Relaxed structures from a DFT study of CH2CHCHCCH2 adsorbed on Ni/Si-terminated NiSi(010) (axes b < a < c)

They can include metastable forms and reference structures, such as a clean host or a free molecule. Learned potentials proposed many of the starting structures, and made any amorphous part.

A slab (C5H6Ni40Si40), relaxed in rev-vdW-DF2 with the first 32 atoms held:
91
Lattice="11.2008 0 0 -5.6004 10.3126 0 0 0 22.5" pbc="T T F"
Ni 1.742 0.04 6
Ni 7.342 0.04 6
Si -0.473 0.931 6
Si 5.128 0.931 6
Ni 1.058 2.618 6
Ni 6.659 2.618 6
Si 3.273 3.509 6
Si 8.873 3.509 6
Ni 1.742 5.196 6
Ni 7.343 5.196 6
Si -0.473 6.087 6
Si 5.128 6.087 6
Ni 1.058 7.774 6
Ni 6.659 7.774 6
Si -2.328 8.666 6
Si 3.273 8.666 6
Si 2.328 1.647 7.682
Si 7.928 1.647 7.682
Ni -1.058 2.538 7.682
Ni 4.542 2.538 7.682
Si 0.473 4.225 7.682
Si 6.073 4.225 7.682
Ni -1.742 5.117 7.682
Ni 3.858 5.117 7.682
Si -3.273 6.803 7.682
Si 2.328 6.803 7.682
Ni -1.058 7.695 7.682
Ni 4.542 7.695 7.682
Si 0.473 9.382 7.682
Si 6.073 9.382 7.682
Ni -1.742 10.273 7.682
Ni 3.858 10.273 7.682
Si -0.46 0.948 9.336
Si 5.135 0.95 9.348
Ni 1.048 2.635 9.348
Si 3.246 3.504 9.335
Si 5.179 6.09 9.301
Ni 6.676 7.795 9.348
Si 3.242 8.678 9.312
Ni 1.742 0.068 9.403
Ni 7.334 0.056 9.355
Ni 6.681 2.627 9.395
Si 8.893 3.496 9.371
Ni 1.721 5.196 9.384
Ni 7.373 5.193 9.352
Si -0.48 6.082 9.354
Ni 1.029 7.781 9.354
Si -2.321 8.678 9.376
Ni 3.882 5.129 10.925
Ni 4.537 7.687 10.939
Ni 3.865 0.009 11.027
Ni 4.529 2.559 11.022
Si 6.034 4.245 11
Ni -1.713 5.1 11.04
Si -3.251 6.775 11.033
Si 2.379 6.828 10.964
Si 0.416 9.378 11.015
Si 6.03 9.374 11.021
Ni 3.866 10.253 10.976
Si 7.981 1.643 11.065
Si 2.316 1.745 11.089
Ni -1.065 2.508 11.084
Si 0.465 4.169 11.089
Ni -1.088 7.673 11.089
Ni 7.344 0.032 12.513
Ni 1.741 0.095 12.463
Ni 6.709 2.698 12.544
Ni 7.27 5.228 12.528
Ni 1.813 5.269 12.464
Ni 1.098 7.806 12.502
Ni 6.628 7.79 12.527
Si -0.403 0.886 12.634
Si 5.266 0.946 12.62
Si 3.217 8.612 12.616
Si -2.451 8.681 12.627
Si 3.267 3.572 12.677
Si -0.348 6.088 12.691
Si 5.129 6.07 12.662
Ni 1.087 2.704 12.834
Si 8.871 3.572 12.76
C -1.115 4.042 14.18
C -1.145 5.492 14.394
H -2.156 5.937 14.38
C 10.326 0.968 14.469
H 9.31 1.344 14.666
C 0.01 3.35 14.695
C 0.212 1.954 14.759
H 10.478 0.003 14.969
H 0.75 3.966 15.222
H -0.553 5.854 15.248
H 1.087 1.605 15.312

A slab (C5H6Ni40Si40), relaxed in rev-vdW-DF2 with the first 32 atoms held:
91
Lattice="11.2008 0 0 -5.6004 10.3126 0 0 0 22.5" pbc="T T F"
Ni 1.742 0.04 6
Ni 7.342 0.04 6
Si -0.473 0.931 6
Si 5.128 0.931 6
Ni 1.058 2.618 6
Ni 6.659 2.618 6
Si 3.273 3.509 6
Si 8.873 3.509 6
Ni 1.742 5.196 6
Ni 7.343 5.196 6
Si -0.473 6.087 6
Si 5.128 6.087 6
Ni 1.058 7.774 6
Ni 6.659 7.774 6
Si -2.328 8.666 6
Si 3.273 8.666 6
Si 2.328 1.647 7.682
Si 7.928 1.647 7.682
Ni -1.058 2.538 7.682
Ni 4.542 2.538 7.682
Si 0.473 4.225 7.682
Si 6.073 4.225 7.682
Ni -1.742 5.117 7.682
Ni 3.858 5.117 7.682
Si -3.273 6.803 7.682
Si 2.328 6.803 7.682
Ni -1.058 7.695 7.682
Ni 4.542 7.695 7.682
Si 0.473 9.382 7.682
Si 6.073 9.382 7.682
Ni -1.742 10.273 7.682
Ni 3.858 10.273 7.682
Ni 1.751 0.055 9.336
Si -0.443 0.955 9.323
Ni 7.351 5.187 9.339
Si 5.152 6.093 9.347
Si -2.344 8.657 9.33
Si 3.249 8.678 9.333
Ni 7.319 0.055 9.392
Si 5.122 0.953 9.355
Ni 1.07 2.642 9.363
Ni 6.655 2.629 9.374
Si 3.291 3.505 9.37
Si 8.886 3.504 9.351
Ni 1.755 5.194 9.377
Si -0.458 6.089 9.35
Ni 1.044 7.796 9.357
Ni 6.666 7.798 9.393
Si 2.33 1.656 11.032
Si 7.965 1.668 11.028
Si 6.066 4.208 11.045
Ni -1.726 5.09 11.007
Ni 3.903 5.142 11.03
Si -3.257 6.753 11.02
Si 2.39 6.836 10.981
Ni -1.098 7.688 11.025
Ni 4.548 7.736 11.005
Si -5.127 9.451 11.041
Ni -1.764 10.248 10.973
Ni 3.868 10.291 10.96
Ni -1.038 2.522 11.056
Ni 4.494 2.515 11.116
Si 0.468 4.178 11.062
Si 0.386 9.401 11.062
Ni 7.305 0.09 12.527
Ni 6.666 2.623 12.55
Ni 1.744 5.266 12.474
Ni 1.09 7.794 12.496
Ni 6.661 7.835 12.49
Ni 7.336 5.225 12.583
Si -0.377 6.064 12.613
Si 3.196 8.688 12.645
Ni 1.753 0.127 12.668
Si -0.469 0.886 12.664
Si 5.119 0.941 12.747
Ni 1.114 2.606 12.714
Si 8.781 3.472 12.699
Si 3.28 3.631 12.687
Si 5.216 6.122 12.651
Si -2.417 8.569 12.714
C 3.804 0.236 13.985
C -1.569 9.1 14.341
H -0.51 8.823 14.422
C 2.629 0.844 14.492
C 2.3 2.254 14.497
C 3.428 3.253 14.536
H 4.383 2.845 14.898
H 1.997 0.218 15.14
H 1.414 2.502 15.1
H 3.151 4.153 15.103
H -2.124 8.78 15.235

A slab (C5H6Ni40Si40), relaxed in rev-vdW-DF2 with the first 32 atoms held:
91
Lattice="11.2008 0 0 -5.6004 10.3126 0 0 0 22.5" pbc="T T F"
Ni 1.742 0.04 6
Ni 7.342 0.04 6
Si -0.473 0.931 6
Si 5.128 0.931 6
Ni 1.058 2.618 6
Ni 6.659 2.618 6
Si 3.273 3.509 6
Si 8.873 3.509 6
Ni 1.742 5.196 6
Ni 7.343 5.196 6
Si -0.473 6.087 6
Si 5.128 6.087 6
Ni 1.058 7.774 6
Ni 6.659 7.774 6
Si -2.328 8.666 6
Si 3.273 8.666 6
Si 2.328 1.647 7.682
Si 7.928 1.647 7.682
Ni -1.058 2.538 7.682
Ni 4.542 2.538 7.682
Si 0.473 4.225 7.682
Si 6.073 4.225 7.682
Ni -1.742 5.117 7.682
Ni 3.858 5.117 7.682
Si -3.273 6.803 7.682
Si 2.328 6.803 7.682
Ni -1.058 7.695 7.682
Ni 4.542 7.695 7.682
Si 0.473 9.382 7.682
Si 6.073 9.382 7.682
Ni -1.742 10.273 7.682
Ni 3.858 10.273 7.682
Si -0.452 0.922 9.328
Si 5.155 0.945 9.33
Ni 1.051 2.636 9.335
Si 3.245 3.532 9.323
Ni 6.65 7.767 9.338
Si -2.35 8.668 9.347
Si 3.257 8.662 9.349
Ni 1.737 0.057 9.392
Ni 7.359 0.059 9.359
Ni 6.684 2.639 9.392
Si 8.88 3.528 9.354
Ni 1.733 5.215 9.365
Ni 7.347 5.204 9.376
Si -0.487 6.084 9.367
Si 5.117 6.082 9.35
Ni 1.046 7.777 9.377
Ni 3.851 0.005 11.001
Si 2.322 1.716 11.042
Ni -1.035 2.509 10.97
Ni 4.531 2.554 10.96
Si 0.47 4.232 11.031
Si 6.032 4.248 11.03
Si -3.266 6.787 11.046
Ni -1.101 7.712 11.031
Ni 4.523 7.664 11.008
Si 6.056 9.328 11.018
Si 0.406 9.413 10.981
Ni 3.896 10.267 11.018
Si 8.014 1.667 11.061
Ni -1.694 5.093 11.11
Ni 3.837 5.104 11.058
Si 2.325 6.753 11.065
Ni 1.739 0.095 12.489
Ni 7.306 0.06 12.496
Ni 6.694 2.671 12.523
Ni 1.051 7.845 12.478
Si 5.2 0.959 12.64
Ni 7.334 5.201 12.551
Ni 6.663 7.803 12.582
Si 3.172 8.643 12.606
Si -0.384 0.83 12.708
Ni 1.041 2.701 12.667
Si 3.271 3.457 12.671
Si 8.88 3.517 12.745
Ni 1.686 5.173 12.717
Si 5.218 6.048 12.703
Si -0.477 6.2 12.683
Si -2.416 8.695 12.651
C -1.006 2.804 13.981
C 9.961 1.354 14.333
H 8.901 1.08 14.408
C 0.168 3.407 14.494
C 0.505 4.816 14.491
C -0.622 5.82 14.532
H -1.577 5.415 14.9
H 0.791 2.78 15.15
H 1.388 5.061 15.099
H -0.34 6.72 15.098
H 10.511 1.031 15.229

A slab (C5H6Ni40Si40), relaxed in rev-vdW-DF2 with the first 32 atoms held:
91
Lattice="11.2008 0 0 -5.6004 10.3126 0 0 0 22.5" pbc="T T F"
Ni 1.742 0.04 6
Ni 7.342 0.04 6
Si -0.473 0.931 6
Si 5.128 0.931 6
Ni 1.058 2.618 6
Ni 6.659 2.618 6
Si 3.273 3.509 6
Si 8.873 3.509 6
Ni 1.742 5.196 6
Ni 7.343 5.196 6
Si -0.473 6.087 6
Si 5.128 6.087 6
Ni 1.058 7.774 6
Ni 6.659 7.774 6
Si -2.328 8.666 6
Si 3.273 8.666 6
Si 2.328 1.647 7.682
Si 7.928 1.647 7.682
Ni -1.058 2.538 7.682
Ni 4.542 2.538 7.682
Si 0.473 4.225 7.682
Si 6.073 4.225 7.682
Ni -1.742 5.117 7.682
Ni 3.858 5.117 7.682
Si -3.273 6.803 7.682
Si 2.328 6.803 7.682
Ni -1.058 7.695 7.682
Ni 4.542 7.695 7.682
Si 0.473 9.382 7.682
Si 6.073 9.382 7.682
Ni -1.742 10.273 7.682
Ni 3.858 10.273 7.682
Ni 6.663 2.622 9.336
Si 3.237 3.501 9.311
Ni 1.739 5.209 9.332
Si 5.166 6.101 9.323
Si 3.249 8.68 9.337
Ni 1.739 0.042 9.395
Ni 7.336 0.051 9.37
Si 5.124 0.916 9.361
Si -0.493 0.961 9.358
Ni 1.042 2.632 9.361
Si 8.889 3.518 9.374
Ni 7.365 5.213 9.358
Si -0.469 6.096 9.354
Ni 1.051 7.786 9.38
Ni 6.678 7.795 9.384
Si -2.315 8.668 9.361
Ni 3.868 5.092 10.92
Si 2.359 1.664 11.02
Si 7.937 1.671 11.039
Ni 4.533 2.539 10.957
Si 0.486 4.232 11.041
Si 6.055 4.209 10.983
Si 2.367 6.792 11.027
Ni 4.493 7.674 10.981
Si 0.439 9.377 11.039
Si 5.961 9.407 10.989
Ni 3.853 10.288 11.043
Ni -1.079 2.562 11.101
Ni -1.7 5.133 11.062
Si -3.236 6.819 11.082
Ni -1.043 7.678 11.069
Ni -1.742 10.262 11.093
Ni 1.658 0.062 12.544
Ni 7.297 0.09 12.522
Ni 7.296 5.209 12.533
Ni 6.544 7.816 12.516
Ni 1.115 2.667 12.551
Ni 6.643 2.678 12.564
Ni 1.824 5.206 12.571
Si 5.156 6.014 12.592
Ni 1.159 7.838 12.554
Si -0.443 1 12.748
Si 5.18 0.969 12.674
Si 3.286 3.461 12.684
Si 8.786 3.533 12.695
Si -0.284 6.088 12.664
Si -2.398 8.643 12.671
Si 3.304 8.723 12.744
C -4.208 9.118 14.047
C 10.002 0.367 14.382
C 4.399 9.137 14.362
H 8.967 0.749 14.473
C -2.837 8.644 14.53
C 5.789 8.554 14.484
H -2.835 7.673 15.056
H -2.299 9.403 15.12
H 10.593 0.75 15.233
H 5.875 7.764 15.246
H 3.805 8.75 15.207

A slab (C5H6Ni40Si40), relaxed in rev-vdW-DF2 with the first 32 atoms held:
91
Lattice="11.2008 0 0 -5.6004 10.3126 0 0 0 22.5" pbc="T T F"
Ni 1.742 0.04 6
Ni 7.342 0.04 6
Si -0.473 0.931 6
Si 5.128 0.931 6
Ni 1.058 2.618 6
Ni 6.659 2.618 6
Si 3.273 3.509 6
Si 8.873 3.509 6
Ni 1.742 5.196 6
Ni 7.343 5.196 6
Si -0.473 6.087 6
Si 5.128 6.087 6
Ni 1.058 7.774 6
Ni 6.659 7.774 6
Si -2.328 8.666 6
Si 3.273 8.666 6
Si 2.328 1.647 7.682
Si 7.928 1.647 7.682
Ni -1.058 2.538 7.682
Ni 4.542 2.538 7.682
Si 0.473 4.225 7.682
Si 6.073 4.225 7.682
Ni -1.742 5.117 7.682
Ni 3.858 5.117 7.682
Si -3.273 6.803 7.682
Si 2.328 6.803 7.682
Ni -1.058 7.695 7.682
Ni 4.542 7.695 7.682
Si 0.473 9.382 7.682
Si 6.073 9.382 7.682
Ni -1.742 10.273 7.682
Ni 3.858 10.273 7.682
Ni 1.774 0.05 9.339
Si -0.418 0.949 9.299
Si 8.875 3.538 9.347
Si -0.467 6.086 9.348
Si 5.165 6.097 9.322
Ni 1.041 7.788 9.345
Si -2.329 8.659 9.347
Si 3.235 8.678 9.317
Ni 7.315 0.059 9.382
Si 5.105 0.935 9.364
Ni 1.078 2.634 9.366
Ni 6.637 2.622 9.35
Si 3.274 3.471 9.376
Ni 1.739 5.196 9.388
Ni 7.35 5.208 9.373
Ni 6.683 7.797 9.386
Ni 3.856 5.114 10.95
Ni 4.539 7.722 10.934
Ni 3.897 10.304 10.901
Si 7.979 1.685 10.978
Ni -1.057 2.542 10.992
Si 6.004 4.177 11.007
Si 2.389 6.849 10.989
Ni -1.074 7.676 11.016
Si -5.123 9.447 11.031
Si 2.311 1.573 11.091
Ni 4.498 2.462 11.127
Si 0.444 4.228 11.052
Ni -1.703 5.136 11.066
Si -3.238 6.805 11.073
Si 0.415 9.381 11.05
Ni -1.736 10.22 11.053
Ni 7.426 0.088 12.435
Ni 6.682 2.624 12.53
Ni 7.289 5.181 12.497
Ni 1.768 5.285 12.49
Ni 6.552 7.792 12.481
Ni 1.192 7.878 12.538
Si -0.438 0.889 12.636
Ni 1.027 2.663 12.568
Si 3.171 3.546 12.628
Si 8.792 3.487 12.633
Si 5.16 6.036 12.607
Si 3.347 8.728 12.64
Si -0.34 6.152 12.72
Si -2.533 8.615 12.732
Ni 1.724 0.085 12.756
Si 5.253 0.847 12.767
C -1.409 8.134 14.162
C 4.408 0.287 14.449
C 2.883 0.457 14.396
C -1.124 6.681 14.408
H 2.623 1.513 14.554
H -2.04 6.11 14.625
C -0.781 9.188 14.748
H 4.847 0.96 15.208
H -0.399 6.528 15.224
H -3.198 10.168 15.188
H 0.02 9.029 15.483
